Relaxed surfaces of TlCdO3FH2 (P21)

Miller indices refer to the conventional cell with roughly a = 5.6 Å, b = 6.8 Å, c = 4.8 Å, beta = 87.5°. A slab's termination, or an adsorbate's site, needn't be the most stable one. Unless it was free, the lattice is the bulk crystal's, which may come from another functional.

A (100) slab (4 Cd, 4 F, 8 H, 12 O and 4 Tl atoms), relaxed in r2SCAN+rVV10 with the first 16 atoms held:
32
Lattice="4.7762 0 0 0 6.7113 0 0 0 24.4112" pbc="T T F"
F 1.435 2.52 9.987
O 1.49 5.865 10.11
Cd 2.869 4.195 10.673
H 0.73 5.821 10.722
Cd 2.72 0.839 10.944
H 0.083 2.465 10.896
O 4.099 2.51 11.508
F 4.154 5.876 11.63
O 1.905 4.203 12.781
O 1.678 0.859 12.943
H 2.731 4.193 13.327
Tl 0.469 2.531 13.496
Tl 0.615 5.887 13.702
H 3.129 0.838 13.871
O 4.182 4.214 14.255
O 3.955 0.848 14.417
O 1.538 4.287 7.133
O 1.323 0.926 7.316
H 2.403 4.26 7.608
Tl 0.271 2.577 7.957
Tl 0.366 5.925 8.099
H 2.803 0.856 8.245
O 3.866 4.212 8.611
O 3.615 0.835 8.821
F 1.53 2.504 15.671
O 1.691 5.855 15.819
Cd 3.089 4.164 16.21
H 0.881 5.811 16.395
Cd 2.977 0.825 16.456
H 0.037 2.499 17.096
F 4.262 5.839 17.125
O 3.88 2.531 17.351

A (101) slab (6 Cd, 6 F, 12 H, 18 O and 6 Tl atoms), relaxed in r2SCAN+rVV10:
48
Lattice="6.7113 0 0 0 7.1725 0 0 0 25.1546" pbc="T T F"
H 0.935 5.808 6.736
H 6.057 1.322 7.298
O 0.834 6.508 7.386
F 4.145 5.409 7.601
O 5.839 1.489 8.226
O 2.608 1.843 8.302
Cd 2.559 6.662 8.692
Tl 4.142 3.196 8.794
Cd 5.88 6.334 8.786
Tl 0.855 2.813 9.032
O 5.918 4.141 9.366
O 2.363 4.467 9.513
O 4.201 6.833 10.228
H 4.254 0.617 10.432
F 0.838 6.75 10.399
H 2.366 4.582 10.505
H 0.872 1.071 10.95
F 4.173 2.212 10.998
H 5.918 4.407 11.044
O 0.837 2.038 11.144
O 5.872 4.497 12.035
O 2.466 4.748 12.152
Tl 4.161 6.024 12.421
Cd 5.852 2.279 12.597
Cd 2.497 2.549 12.558
Tl 0.806 5.977 12.734
O 5.821 0.08 13.003
O 2.516 0.331 13.12
O 4.193 2.79 14.011
H 2.563 0.421 14.11
F 0.818 2.615 14.156
H 4.227 3.757 14.205
H 5.721 0.246 14.65
H 0.899 4.211 14.723
F 4.194 5.251 14.755
O 0.846 5.167 14.927
O 5.719 0.361 15.641
O 2.562 0.687 15.788
Tl 4.21 2.015 16.123
Tl 0.787 1.632 16.36
Cd 2.524 5.667 16.368
Cd 5.914 5.339 16.463
O 5.964 2.985 16.853
O 2.483 3.339 16.928
F 0.789 6.591 17.554
O 4.19 5.492 17.768
H 2.702 3.506 17.857
H 4.291 6.192 18.419

A (10-1) slab (6 Cd, 6 F, 12 H, 18 O and 6 Tl atoms), relaxed in r2SCAN+rVV10:
48
Lattice="6.7113 0 0 0 7.5247 0 0 0 25.0976" pbc="T T F"
H 5.88 5.018 6.755
H 0.974 1.979 7.371
O 5.86 4.297 7.393
O 2.436 4.6 7.725
O 0.881 1.792 8.313
F 4.126 1.945 8.415
Tl 4.15 4.337 8.863
Cd 5.847 0.652 8.969
Tl 0.829 4.246 8.955
Cd 2.523 0.585 9.188
O 4.239 6.726 9.346
F 0.784 6.668 9.377
O 5.842 4.044 10.237
H 4.28 6.595 10.32
O 2.533 4.049 10.627
H 5.874 2.522 10.764
H 2.519 3.086 10.856
O 5.876 1.542 11.013
H 0.91 6.342 11.042
O 2.476 1.397 11.249
O 0.842 6.287 12.016
F 4.194 6.406 11.991
Cd 5.87 4.819 12.377
Tl 4.17 1.226 12.544
Tl 0.814 1.009 12.553
Cd 2.514 4.941 12.721
F 0.838 3.353 13.107
O 4.198 3.473 13.082
O 5.831 0.838 13.848
O 2.52 0.693 14.085
H 4.266 3.417 14.055
H 5.874 6.673 14.241
H 2.518 7.237 14.334
O 5.889 5.71 14.47
H 0.924 3.165 14.778
O 2.486 5.716 14.861
F 4.14 3.091 15.721
O 0.884 3.033 15.752
Cd 5.878 1.65 15.909
Cd 2.491 1.583 16.128
Tl 4.185 5.514 16.142
Tl 0.794 5.422 16.235
F 0.771 0.29 16.682
O 4.236 0.442 16.785
O 5.792 5.159 17.373
H 4.329 0.256 17.727
O 2.504 5.463 17.704
H 2.524 4.741 18.342

A (001) slab (6 Cd, 6 F, 12 H, 18 O and 6 Tl atoms), relaxed in r2SCAN+rVV10:
48
Lattice="5.5876 0 0 0 6.7113 0 0 0 28.5491" pbc="T T F"
H 0.799 5.78 7.419
O 4.153 4.552 7.831
H 3.61 5.337 8.019
Cd 2.86 2.96 8.186
O 0.824 2.497 8.323
O 1.276 5.794 8.261
F 3.858 1.027 8.438
Tl 0.356 0.772 9.519
Tl 0.137 4.18 9.477
H 2.986 0.739 9.808
F 2.457 3.966 10.392
O 2.404 0.732 10.601
O 5.205 5.829 10.717
O 5.088 2.448 10.903
H 0.101 2.441 11.701
Cd 3.235 5.713 11.764
Cd 3.047 2.375 11.978
H 0.597 5.785 12.07
O 1.22 5.726 12.852
O 1.082 2.383 13.08
F 4.045 0.681 13.183
O 3.89 4.082 13.165
H 3.312 4.123 13.958
Tl 0.354 4.056 14.222
Tl 0.572 0.701 14.327
H 3.202 0.767 14.592
O 2.624 0.726 15.384
F 2.469 4.037 15.366
O 5.432 5.739 15.469
O 5.294 2.37 15.697
H 0.33 2.429 16.479
Cd 3.467 5.731 16.571
Cd 3.279 2.357 16.785
H 0.825 5.797 16.848
O 1.426 5.804 17.646
O 1.309 2.473 17.833
O 4.11 4.087 17.948
F 4.057 0.61 18.157
H 3.528 4.095 18.741
Tl 0.57 4.127 19.03
Tl 0.789 0.824 19.072
F 2.656 4.382 20.111
O 0.102 5.852 20.226
O 5.238 2.438 20.288
Cd 3.654 6.315 20.363
H 2.904 1.981 20.53
O 2.361 1.196 20.718
H 0.128 2.424 21.13

A (101) slab (10 Cd, 10 F, 20 H, 30 O and 10 Tl atoms), relaxed in r2SCAN+rVV10 with the first 30 atoms held:
80
Lattice="6.7113 0 0 0 7.1725 0 0 0 32.5875" pbc="T T F"
Tl 0.825 5.966 12.699
O 5.853 0.052 13.049
O 2.508 0.321 13.124
O 4.202 2.69 14.032
H 2.518 0.415 14.11
F 0.835 2.629 14.151
H 4.246 3.643 14.238
H 0.89 4.185 14.633
F 4.191 5.199 14.72
H 5.874 0.241 14.761
O 0.846 5.138 14.839
O 5.863 0.335 15.747
O 2.497 0.603 15.822
Tl 4.18 1.862 16.172
Cd 5.872 5.262 16.32
Cd 2.516 5.566 16.267
Tl 0.825 1.794 16.415
O 5.853 3.052 16.766
O 2.508 3.321 16.841
O 4.202 5.69 17.748
H 2.518 3.415 17.826
F 0.835 5.629 17.868
H 4.246 6.643 17.955
H 0.89 0.013 18.349
F 4.191 1.027 18.436
H 5.874 3.241 18.478
O 0.846 0.966 18.556
O 5.863 3.335 19.463
O 2.497 3.603 19.538
Tl 4.18 4.862 19.889
H 0.959 5.811 6.713
H 6.072 1.308 7.29
O 0.858 6.499 7.376
F 4.162 5.392 7.593
O 5.854 1.47 8.219
O 2.622 1.822 8.306
Cd 2.581 6.647 8.684
Tl 4.156 3.177 8.791
Cd 5.9 6.314 8.771
Tl 0.868 2.795 9.032
O 5.93 4.123 9.361
O 2.379 4.45 9.506
O 4.228 6.818 10.223
H 4.28 0.605 10.418
F 0.854 6.748 10.383
H 2.392 4.568 10.499
H 0.892 1.069 10.953
F 4.198 2.192 10.994
H 5.916 4.377 11.046
O 0.851 2.034 11.151
O 5.876 4.477 12.035
O 2.498 4.74 12.133
Tl 4.184 6.03 12.421
Cd 5.867 2.251 12.609
Cd 2.523 2.542 12.553
Cd 5.879 1.114 20.034
Cd 2.512 1.404 19.978
Tl 0.828 4.799 20.167
O 5.854 6.088 20.455
O 2.521 6.351 20.552
O 4.206 1.622 21.437
H 2.56 6.452 21.542
F 0.842 1.464 21.593
H 4.247 2.587 21.634
H 5.748 6.26 22.088
H 0.925 3.051 22.17
F 4.21 4.08 22.204
O 0.872 4.01 22.364
O 5.735 6.378 23.081
O 2.575 6.705 23.227
Tl 4.223 0.86 23.555
Tl 0.8 0.478 23.796
Cd 2.544 4.514 23.816
Cd 5.936 4.181 23.903
O 5.977 1.834 24.281
O 2.498 2.185 24.368
F 0.806 5.437 24.994
O 4.213 4.329 25.211
H 2.717 2.348 25.297
H 4.315 5.017 25.874
